Relaxed surfaces of CdBe3Se4 (Pmn21)

Miller indices refer to the conventional cell with roughly a = 7.6 Å, b = 6.5 Å, c = 6.3 Å. A slab's termination, or an adsorbate's site, needn't be the most stable one. Unless it was free, the lattice is the bulk crystal's, which may come from another functional.

A (100) slab (12 Be, 4 Cd and 16 Se atoms), relaxed in r2SCAN+rVV10 with the first 16 atoms held:
32
Lattice="6.2458 0 0 0 6.5487 0 0 0 27.89" pbc="T T F"
Se 4.049 4.253 10.994
Be 3.167 2.215 11.183
Be 0.044 4.334 11.195
Se 0.926 2.295 11.384
Be 0.042 1.194 13.091
Se 4.044 1.383 13.091
Se 0.528 5.533 13.091
Cd 3.129 5.485 13.091
Se 0.926 2.295 14.799
Be 3.167 2.215 14.999
Be 0.044 4.334 14.988
Se 4.049 4.253 15.188
Se 3.65 1.015 16.896
Cd 0.006 1.064 16.896
Se 0.921 5.166 16.896
Be 3.165 5.354 16.896
Se 0.963 2.298 7.012
Se 4.06 4.301 7.409
Be 2.936 2.509 7.846
Be 6.148 3.948 7.853
Cd 0.061 1.121 9.164
Be 3.212 5.304 9.207
Se 3.677 1.016 9.312
Se 0.934 5.19 9.321
Se 4.023 4.251 18.614
Be 3.185 2.193 18.825
Be 0.024 4.345 18.823
Se 0.921 2.296 19.064
Be 6.01 0.882 20.225
Cd 2.904 5.781 20.385
Se 4.035 1.483 20.743
Se 0.404 5.449 20.718

A (110) slab (18 Be, 6 Cd and 24 Se atoms), relaxed in r2SCAN+rVV10:
48
Lattice="6.2458 0 0 0 10.0388 0 0 0 28.8848" pbc="T T F"
Se 0.952 9.038 7.163
Se 4.105 7.264 7.484
Be 2.954 9.011 7.871
Be 6.095 7.553 8.218
Se 0.973 3.209 8.407
Cd 0.134 0.795 8.885
Se 3.722 0.619 9.11
Be 2.872 2.644 9.155
Cd 3.169 6.463 9.768
Se 0.557 6.463 10.004
Be 0.11 4.184 10.189
Se 4.076 4.055 10.294
Se 0.924 9.961 11.301
Be 3.18 10.004 11.251
Be 0.059 7.946 11.65
Se 4.052 8.005 11.753
Se 0.946 3.359 12.125
Be 3.19 3.496 12.291
Se 4.069 1.482 12.614
Be 0.071 1.373 12.757
Be 3.187 7.139 13.632
Se 0.949 7.374 13.588
Se 3.674 4.928 13.968
Cd 0.03 4.97 13.964
Se 0.551 0.732 14.917
Cd 3.152 0.69 14.921
Se 4.072 8.325 15.297
Be 0.064 8.56 15.253
Be 3.194 4.288 16.128
Se 0.946 4.179 16.271
Be 0.068 2.164 16.594
Se 4.068 2.301 16.76
Se 0.929 7.694 17.132
Be 3.182 7.753 17.235
Be 0.057 5.695 17.634
Se 4.047 5.738 17.584
Se 0.953 1.605 18.591
Be 3.233 1.476 18.696
Se 3.68 9.236 18.881
Cd 0.047 9.236 19.117
Be 5.995 3.016 19.73
Se 0.599 5.041 19.775
Cd 3.257 4.866 20
Se 4.096 2.451 20.478
Be 2.972 8.146 20.667
Be 6.076 6.688 21.014
Se 0.982 8.435 21.401
Se 4.075 6.661 21.722

A (120) slab (24 Be, 8 Cd and 32 Se atoms), relaxed in r2SCAN+rVV10:
64
Lattice="6.2458 0 0 0 16.5667 0 0 0 26.049" pbc="T T F"
Se 3.54 14.255 7.147
Se 0.993 0.424 7.416
Cd 5.996 14.759 7.608
Se 4.138 4.559 7.689
Se 0.998 6.33 7.885
Be 2.895 16.146 7.945
Be 6.13 4.605 8.466
Be 3.009 6.137 8.578
Se 4.04 10.928 8.829
Be 3.249 13.023 9.004
Se 0.939 12.991 9.162
Se 4.089 0.676 9.435
Be 0.129 0.868 9.406
Be 6.073 11.175 9.361
Cd 3.198 3.136 9.642
Se 0.584 3.069 9.894
Cd 0.064 7.369 10.08
Se 3.694 7.384 10.24
Be 3.224 9.661 10.458
Se 0.953 9.795 10.557
Se 4.085 14.075 10.842
Be 0.084 13.952 11.016
Se 0.965 16.033 10.997
Be 3.22 16.099 11.169
Be 0.071 3.979 11.917
Se 4.064 4.028 11.992
Be 3.194 6.11 12.09
Se 0.943 5.997 12.163
Se 4.081 10.223 12.451
Be 0.074 10.426 12.528
Cd 3.177 12.633 12.805
Se 0.573 12.66 12.851
Cd 0.054 0.439 13.244
Se 3.696 0.413 13.198
Be 3.197 2.646 13.521
Se 0.958 2.849 13.598
Se 4.066 7.075 13.886
Be 0.071 6.962 13.959
Se 0.941 9.044 14.057
Be 3.194 9.094 14.132
Be 0.097 13.54 14.88
Be 3.207 15.687 15.033
Se 4.088 13.606 15.052
Se 0.962 15.564 15.207
Se 4.076 3.277 15.492
Be 0.102 3.411 15.591
Se 0.571 5.688 15.809
Cd 3.187 5.703 15.969
Se 3.707 10.004 16.155
Cd 0.075 9.936 16.407
Be 3.252 12.204 16.643
Se 0.966 12.396 16.614
Be 2.951 1.898 16.688
Se 4.062 0.081 16.887
Be 0.126 0.049 17.045
Se 0.917 2.144 17.22
Be 6.132 6.935 17.471
Be 3.007 8.467 17.583
Be 6.018 13.493 18.104
Se 4.121 6.742 18.164
Se 1.015 8.514 18.36
Cd 2.873 14.88 18.441
Se 4.116 12.648 18.633
Se 0.417 15.384 18.902

A (210) slab (24 Be, 8 Cd and 32 Se atoms), relaxed in r2SCAN+rVV10:
64
Lattice="6.2458 0 0 0 15.147 0 0 0 25.6379" pbc="T T F"
Se 0.957 3.108 7.024
Se 0.892 13.917 7.13
Se 0.417 6.689 7.356
Se 0.902 10.39 7.364
Cd 2.897 6.654 7.726
Be 2.86 14.111 7.797
Be 2.85 2.799 7.887
Be 2.937 10.49 7.917
Se 4.076 12.33 8.065
Cd 0.13 0.975 8.263
Be 0.15 12.236 8.349
Be 0.155 4.698 8.354
Be 0.139 8.616 8.446
Se 3.712 0.862 8.488
Se 4.089 4.494 8.487
Se 4.08 8.775 8.625
Se 0.958 4.446 10.479
Se 0.963 8.726 10.524
Be 3.199 4.621 10.574
Se 0.57 12.341 10.633
Cd 3.186 12.316 10.599
Be 3.187 0.962 10.726
Be 3.195 8.53 10.701
Se 0.941 0.928 10.814
Se 4.088 2.83 11.524
Be 0.089 2.778 11.709
Se 3.695 6.536 11.683
Cd 0.055 6.581 11.666
Be 0.092 10.393 11.7
Be 0.088 14.252 11.74
Se 4.09 10.218 11.852
Se 4.085 14.407 11.869
Se 0.962 10.154 13.769
Se 0.967 14.343 13.786
Be 3.212 6.636 13.929
Be 3.211 10.309 13.898
Be 3.215 14.168 13.938
Cd 3.178 2.833 13.972
Se 0.573 2.878 13.955
Se 0.965 6.584 14.114
Se 4.064 8.485 14.824
Be 0.073 0.884 14.937
Be 0.064 8.452 14.912
Cd 0.063 12.245 15.038
Se 3.693 12.22 15.005
Se 4.086 0.688 15.114
Be 0.076 4.793 15.064
Se 4.081 4.968 15.159
Se 0.958 0.639 17.013
Be 3.262 0.798 17.192
Se 0.966 4.92 17.151
Se 0.589 8.552 17.15
Be 3.278 4.716 17.284
Be 3.273 12.325 17.289
Cd 3.253 8.439 17.375
Se 0.953 12.231 17.573
Be 6.06 14.071 17.721
Be 5.973 6.615 17.751
Be 5.983 10.45 17.841
Cd 6.02 2.76 17.912
Se 3.54 2.725 18.282
Se 4.025 14.171 18.274
Se 4.015 10.644 18.508
Se 4.08 6.306 18.614
